Relaxed surfaces of Ta2Be3 (P-3m1)

Miller indices refer to the conventional cell with roughly a = 4.7 Å, c = 16.2 Å. A slab's termination, or an adsorbate's site, needn't be the most stable one. Unless it was free, the lattice is the bulk crystal's, which may come from another functional.

A (0001) slab (15 Be and 10 Ta atoms), relaxed in r2SCAN with the first 9 atoms held:
25
Lattice="4.687 0 0 -2.3435 4.0591 0 0 0 29.8119" pbc="T T F"
Ta 0 0 12.607
Be 2.344 1.353 13.003
Ta 0 2.706 13.505
Be 1.172 0.677 14.889
Be 3.515 0.677 14.889
Be 2.344 2.705 14.889
Ta 0 2.706 16.299
Be 0 0 16.755
Ta 2.344 1.353 17.21
Ta 0 0 7.542
Ta 2.344 1.353 8.811
Ta 0 2.706 8.769
Ta 0 0 9.964
Be -1.156 2.038 11.185
Be 1.156 2.038 11.185
Be 0 4.041 11.185
Be 0 1.34 18.603
Be -1.183 3.389 18.603
Be 1.183 3.389 18.603
Ta 2.344 1.353 20.046
Be 0 2.706 20.426
Ta 0 0 21.012
Be -1.154 2.04 22.126
Be 1.154 2.04 22.126
Be 0 4.039 22.126

A (02-23) slab (90 Be and 60 Ta atoms, net moment 6.4 μB), relaxed in r2SCAN:
150
Lattice="4.687 0 0 -2.3435 34.4668 0 0 0 25.4236" pbc="T T F"
Ta 2.344 15.28 7.547
Ta 0 33.895 7.545
Ta 0 3.924 7.791
Ta 0 11.549 7.795
Ta 2.344 7.686 7.895
Be -1.114 31.498 7.917
Be 1.114 31.498 7.917
Be 0 14.119 8.045
Be 2.344 29.49 8.014
Be 2.344 2.561 8.134
Be 0 25.463 8.112
Be -1.194 27.492 8.065
Be 1.194 27.492 8.065
Be 0 6.422 8.25
Be 2.344 10.255 8.19
Be -1.225 19.461 8.171
Be 1.225 19.461 8.171
Be 2.344 21.417 8.194
Be -1.157 23.486 8.152
Be 1.157 23.486 8.152
Ta 0 16.709 8.298
Ta 0 1.405 8.424
Ta 2.344 12.847 8.655
Ta 2.344 5.137 8.782
Ta 0 8.997 8.755
Ta 0 29.54 9.122
Ta 2.344 33.424 9.073
Ta 2.344 25.509 9.233
Ta 0 21.508 9.296
Ta 2.344 17.34 9.493
Be 0 32.261 9.633
Be 2.344 28.202 9.748
Be 1.209 14.915 9.856
Be 3.478 14.915 9.856
Be 0 24.183 9.853
Ta 2.344 0.527 9.982
Be 1.16 3.084 10.019
Be 3.527 3.084 10.019
Be 0 12.927 10.005
Be 2.344 20.166 9.978
Be 0 5.054 10.143
Be 2.344 9.003 10.133
Be 1.154 10.972 10.085
Be 3.533 10.972 10.085
Ta 2.344 30.867 10.095
Be 1.185 7.07 10.157
Be 3.502 7.07 10.157
Ta 0 26.88 10.162
Ta 0 19.058 10.305
Ta 2.344 22.868 10.258
Ta 0 16.747 11.25
Ta 0 1.017 11.356
Ta 2.344 12.983 11.411
Ta 2.344 5.11 11.511
Ta 0 9.028 11.527
Be 0 30.948 11.503
Be -1.209 32.968 11.489
Be 1.209 32.968 11.489
Be 2.344 26.906 11.596
Be -1.165 28.936 11.555
Be 1.165 28.936 11.555
Be 2.344 15.659 11.742
Be 0 22.891 11.724
Be -1.181 24.926 11.654
Be 1.181 24.926 11.654
Be -1.177 20.907 11.796
Be 1.177 20.907 11.796
Be 0 11.693 11.943
Be 0 3.731 12.033
Be 2.344 7.71 12.038
Ta 2.344 18.38 12.062
Ta 0 14.317 12.311
Ta 2.344 2.599 12.363
Ta 2.344 10.362 12.429
Ta 0 6.386 12.486
Ta 2.344 30.949 12.937
Ta 0 26.973 12.994
Ta 2.344 0.269 13.061
Ta 2.344 23.018 13.113
Ta 0 18.955 13.361
Be 0 29.625 13.386
Be 2.344 33.604 13.391
Be 2.344 25.642 13.48
Be 1.167 16.428 13.627
Be 3.52 16.428 13.627
Be 2.344 14.444 13.7
Be 0 21.676 13.682
Be 0 10.429 13.828
Be 1.162 12.409 13.77
Be 3.525 12.409 13.77
Be 1.135 4.367 13.935
Be 3.552 4.367 13.935
Be 2.344 6.387 13.921
Be 1.178 8.399 13.868
Be 3.509 8.399 13.868
Ta 2.344 28.307 13.897
Ta 0 32.225 13.912
Ta 0 24.352 14.013
Ta 0 1.852 14.068
Ta 2.344 20.588 14.173
Ta 2.344 18.277 15.118
Ta 0 14.467 15.165
Ta 0 6.468 15.329
Ta 2.344 10.455 15.262
Be -1.19 26.363 15.339
Be 1.19 26.363 15.339
Be 0 28.332 15.29
Be -1.159 30.265 15.266
Be 1.159 30.265 15.266
Be 2.344 32.281 15.281
Ta 2.344 2.341 15.442
Be 0 17.169 15.446
Be 2.344 24.408 15.419
Be -1.184 34.251 15.404
Be 1.184 34.251 15.404
Be 2.344 13.152 15.571
Be -1.135 22.42 15.568
Be 1.135 22.42 15.568
Be 0 9.133 15.676
Be 2.344 5.074 15.791
Ta 0 19.995 15.931
Ta 2.344 15.827 16.127
Ta 0 11.826 16.19
Ta 2.344 7.795 16.302
Ta 0 3.911 16.351
Ta 0 32.198 16.642
Ta 2.344 28.338 16.669
Ta 0 24.488 16.769
Ta 0 1.463 17
Ta 2.344 20.626 17.125
Be 0 15.918 17.229
Be 0 27.08 17.234
Be 2.344 30.913 17.174
Be 2.344 0.307 17.29
Be 2.344 11.872 17.312
Be 1.187 13.849 17.272
Be 3.5 13.849 17.272
Be -1.118 17.874 17.253
Be 1.118 17.874 17.253
Be 0 7.845 17.409
Be 1.15 9.843 17.359
Be 3.537 9.843 17.359
Be 2.344 23.216 17.379
Be 1.229 5.837 17.506
Be 3.458 5.837 17.506
Ta 0 29.649 17.528
Ta 2.344 25.786 17.629
Ta 2.344 33.411 17.632
Ta 2.344 3.44 17.878
Ta 0 22.055 17.877

A (10-11) slab (45 Be and 30 Ta atoms, net moment 2.7 μB), relaxed in r2SCAN with the first 25 atoms held:
75
Lattice="4.687 0 0 2.3435 16.6251 0 0 0 26.19" pbc="T T F"
Ta 4.687 3.344 11.386
Be 1.155 0.896 11.457
Be 3.532 0.896 11.457
Ta 4.687 15.012 11.533
Be 2.344 4.686 11.725
Ta 2.344 10.848 11.88
Be 3.516 8.47 11.98
Be 5.858 8.47 11.98
Ta 4.687 6.054 12.068
Be 4.687 12.268 12.218
Ta 2.344 13.437 12.532
Be 2.344 2.527 12.576
Be 4.687 10.134 13.096
Ta 2.344 15.849 13.139
Be 2.344 0.393 13.454
Ta 2.344 6.607 13.603
Be 1.172 4.191 13.692
Be 3.515 4.191 13.692
Ta 4.687 1.813 13.791
Be 4.687 7.975 13.947
Ta 4.687 14.274 14.138
Be 3.498 11.765 14.214
Be 5.876 11.765 14.214
Ta 2.344 9.316 14.285
Be 4.687 5.835 14.804
Ta 2.344 4.362 7.635
Ta 2.344 16.123 7.609
Be 1.148 1.92 7.727
Be 3.539 1.92 7.727
Be 4.687 5.717 8.005
Ta 4.687 11.821 8.048
Ta 2.344 6.934 8.213
Be 3.53 9.411 8.296
Be 5.844 9.411 8.296
Be 2.344 13.255 8.355
Ta 4.687 14.334 8.531
Be 4.687 3.588 8.699
Ta 2.344 0.159 9.109
Be 2.344 11.138 9.195
Be 4.687 1.373 9.546
Ta 4.687 7.594 9.703
Ta 2.344 2.818 9.822
Be 1.186 5.194 9.814
Be 3.501 5.194 9.814
Be 2.344 8.945 10.08
Ta 2.344 15.292 10.126
Ta 4.687 10.34 10.338
Be 3.539 12.771 10.259
Be 5.835 12.771 10.259
Be 2.344 6.815 10.895
Ta 2.344 2.329 15.346
Be 3.539 16.538 15.42
Be 5.835 16.538 15.42
Ta 2.344 14.006 15.549
Be 4.687 3.698 15.611
Ta 2.344 5.084 15.945
Be 1.154 7.476 15.882
Be 3.533 7.476 15.882
Ta 4.687 9.841 15.853
Be 2.344 11.291 16.124
Be 4.687 1.571 16.486
Ta 4.687 12.501 16.565
Be 2.344 9.061 16.979
Ta 4.687 14.956 17.139
Be 2.344 16.05 17.312
Be 1.172 3.295 17.451
Be 3.515 3.295 17.451
Ta 4.687 5.671 17.489
Ta 2.344 0.852 17.625
Be 2.344 6.976 17.721
Be 3.491 10.734 17.937
Be 5.884 10.734 17.937
Ta 4.687 8.296 18.065
Ta 2.344 13.167 18.055
Be 2.344 4.947 18.368

A (10-10) slab (45 Be and 30 Ta atoms, net moment 2.2 μB), relaxed in r2SCAN with the first 25 atoms held:
75
Lattice="4.687 0 0 0 16.122 0 0 0 26.4011" pbc="T T F"
Ta 0 4.811 11.509
Be 2.344 6.195 11.51
Ta 0 7.606 11.509
Be 0 11.813 11.509
Ta 0 16.082 11.509
Be 1.155 2.454 12.176
Be 3.532 2.454 12.176
Be 1.189 13.668 12.195
Be 3.498 13.668 12.195
Ta 2.344 0.04 12.862
Be 2.344 4.309 12.862
Ta 2.344 8.516 12.862
Be 0 9.927 12.861
Ta 2.344 11.311 12.862
Be 1.172 6.195 13.538
Be 3.515 6.195 13.538
Ta 0 1.244 14.215
Be 2.344 2.454 14.235
Ta 0 3.913 14.215
Be 0 8.061 14.215
Ta 0 12.209 14.215
Be 2.344 13.668 14.196
Ta 0 14.878 14.215
Be 1.172 9.927 14.892
Be 3.515 9.927 14.892
Ta 2.344 16.06 7.522
Ta 2.344 4.938 7.603
Ta 2.344 7.514 7.638
Be 0 6.294 7.656
Be 2.344 11.851 7.779
Be 1.172 2.423 8.203
Be 3.515 2.423 8.203
Be 1.118 13.652 8.203
Be 3.569 13.652 8.203
Ta 0 0.017 8.696
Be 0 4.338 8.807
Be 2.344 9.915 8.794
Ta 0 11.329 8.807
Ta 0 8.531 8.93
Be 1.188 6.208 9.547
Be 3.499 6.208 9.547
Ta 2.344 1.202 10.102
Ta 2.344 3.905 10.073
Ta 2.344 14.855 10.106
Be 0 2.441 10.173
Be 2.344 8.063 10.2
Ta 2.344 12.168 10.175
Be 0 13.676 10.158
Be 1.163 9.93 10.866
Be 3.524 9.93 10.866
Be 0 6.18 15.519
Ta 2.344 7.623 15.546
Be 2.344 11.837 15.541
Ta 2.344 4.769 15.59
Ta 2.344 16.086 15.656
Be 1.208 2.414 16.255
Be 3.479 2.414 16.255
Be 1.186 13.701 16.269
Be 3.501 13.701 16.269
Be 2.344 9.965 16.802
Be 0 4.325 16.854
Ta 0 8.507 16.929
Ta 0 11.347 16.905
Ta 0 0.049 17.163
Be 1.182 6.248 17.364
Be 3.505 6.248 17.364
Be 2.344 8.125 18.01
Be 0 2.505 18.129
Ta 2.344 3.865 18.074
Ta 2.344 12.29 18.19
Be 0 13.634 18.171
Ta 2.344 14.902 18.255
Ta 2.344 1.409 18.392
Be 1.211 9.935 18.623
Be 3.476 9.935 18.623

A (01-12) slab (45 Be and 30 Ta atoms, net moment 2.7 μB), relaxed in r2SCAN with the first 29 atoms held:
75
Lattice="4.687 0 0 0 18.0506 0 0 0 25.9171" pbc="T T F"
Be 2.344 3.24 10.995
Ta 2.344 15.114 11.075
Be 1.155 1.275 11.216
Be 3.532 1.275 11.216
Ta 0 11.319 11.471
Be 0 14.025 11.602
Ta 0 16.798 11.743
Ta 2.344 7.401 11.929
Be 2.344 10.083 12.093
Ta 2.344 12.73 12.276
Ta 0 3.495 12.381
Be 0 6.142 12.564
Ta 0 8.824 12.728
Ta 2.344 17.478 12.915
Be 2.344 2.201 13.055
Ta 2.344 4.906 13.186
Be 1.189 14.95 13.441
Be 3.498 14.95 13.441
Ta 0 1.111 13.582
Be 0 12.985 13.662
Be 1.171 10.996 13.907
Be 3.516 10.996 13.907
Be 2.344 9.025 14.141
Be 1.171 7.054 14.376
Be 3.516 7.054 14.376
Be 0 5.065 14.62
Ta 0 16.94 14.701
Be 1.189 3.1 14.842
Be 3.498 3.1 14.842
Ta 0 13.293 7.504
Ta 2.344 9.561 8.015
Be 2.344 12.166 8.082
Ta 2.344 14.737 8.174
Ta 0 5.622 8.502
Be 0 8.272 8.514
Ta 0 10.938 8.764
Ta 2.344 1.762 8.887
Be 2.344 4.37 9.002
Ta 2.344 7.052 9.171
Ta 0 15.505 9.305
Be 0 0.43 9.439
Ta 0 3.143 9.682
Be 1.138 13.117 9.827
Be 3.549 13.117 9.827
Ta 2.344 17.374 9.901
Be 2.344 11.134 10.098
Be 1.191 9.176 10.328
Be 3.496 9.176 10.328
Be 0 7.208 10.568
Be 1.162 5.276 10.793
Be 3.525 5.276 10.793
Ta 2.344 13.155 15.113
Be 2.344 15.879 15.17
Ta 2.344 0.659 15.385
Ta 0 9.199 15.561
Be 0 11.897 15.645
Ta 2.344 5.205 16.008
Ta 0 14.599 15.951
Be 2.344 7.928 16.096
Ta 2.344 10.641 16.375
Ta 0 1.325 16.475
Be 0 3.942 16.626
Ta 0 6.654 16.846
Be 1.218 16.753 16.885
Be 3.469 16.753 16.885
Be 2.344 14.79 17.044
Ta 2.344 2.749 17.286
Be 1.153 12.749 17.275
Be 3.534 12.749 17.275
Be 0 10.781 17.489
Be 1.191 8.781 17.716
Be 3.496 8.781 17.716
Be 2.344 6.857 17.956
Be 1.169 4.907 18.186
Be 3.518 4.907 18.186

A (01-13) slab (60 Be and 40 Ta atoms, net moment 2.3 μB), relaxed in r2SCAN:
100
Lattice="4.687 0 0 -2.3435 20.2041 0 0 0 28.1213" pbc="T T F"
Be -1.158 12.058 7.688
Be 1.158 12.058 7.688
Ta 2.344 5.97 8.247
Ta 2.343 14.364 8.16
Be 2.343 10.163 8.287
Ta 2.343 0.962 8.628
Be 2.344 3.427 8.585
Ta 0 15.92 8.618
Be 1.19 8.275 8.847
Be 3.497 8.276 8.847
Be 0 13.343 9.004
Ta 0 2.469 9.132
Be 2.344 19.982 9.336
Be 0 6.49 9.409
Ta 0 10.585 9.352
Ta 2.344 16.853 9.569
Ta 2.343 12.212 9.867
Ta 0 18.861 9.915
Be 1.208 4.609 10.059
Be 3.479 4.609 10.059
Be 2.343 9.515 10.348
Be -1.212 14.56 10.541
Be 1.211 14.56 10.541
Be 2.344 2.696 10.604
Ta 2.344 6.833 10.706
Be 1.167 0.801 10.967
Be 3.52 0.802 10.967
Ta 0 8.449 11.185
Be 0 12.643 11.211
Ta 0 16.783 11.337
Be 0 5.773 11.61
Ta 2.343 18.568 11.728
Ta 0 3.149 11.818
Be -1.164 10.773 11.852
Be 1.163 10.773 11.852
Be 2.343 15.797 12.119
Ta 2.344 4.644 12.465
Be 2.343 8.886 12.536
Ta 2.343 13.102 12.551
Be 2.344 1.976 12.735
Ta 0 19.435 12.879
Ta 0 14.657 13.001
Be 1.173 6.977 13.167
Be 3.514 6.977 13.167
Ta 0 1.003 13.371
Be 0 12.002 13.405
Be -1.157 17.063 13.732
Be 1.157 17.063 13.732
Be 0 5.05 13.795
Ta 0 9.327 13.822
Ta 2.343 10.877 14.3
Be 2.344 15.155 14.327
Be 1.186 3.141 14.39
Be 3.501 3.141 14.39
Be 2.344 8.202 14.717
Ta 2.343 19.201 14.75
Be -1.171 13.227 14.954
Be 1.171 13.227 14.954
Ta 2.344 5.547 15.12
Ta 2.344 0.769 15.242
Be 0 18.229 15.387
Ta 0 7.102 15.57
Be 0 11.318 15.586
Ta 0 15.56 15.656
Be 0 4.407 16.003
Be 1.18 9.431 16.27
Be 3.507 9.431 16.27
Ta 2.343 17.055 16.303
Ta 0 1.637 16.394
Be 2.344 14.431 16.511
Ta 2.344 3.421 16.784
Be 2.344 7.561 16.91
Ta 2.344 11.755 16.936
Be -1.176 19.403 17.154
Be 1.176 19.403 17.154
Ta 0 13.371 17.416
Be 0 17.508 17.518
Be 1.132 5.644 17.58
Be 3.555 5.645 17.58
Be 0 10.689 17.773
Be -1.136 15.595 18.062
Be 1.135 15.595 18.062
Ta 2.343 1.344 18.206
Ta 0 7.992 18.255
Ta 0 3.351 18.553
Be 2.344 13.714 18.713
Be 0 0.222 18.786
Ta 2.344 9.619 18.769
Ta 2.343 17.735 18.989
Be 2.344 6.861 19.117
Be -1.153 11.929 19.274
Be 1.153 11.929 19.274
Ta 2.344 4.285 19.503
Be 0 16.777 19.536
Ta 0 19.242 19.493
Be 0 10.041 19.834
Ta 0 14.234 19.874
Ta 0 5.84 19.962
Be 1.186 8.146 20.434
Be 3.502 8.146 20.434
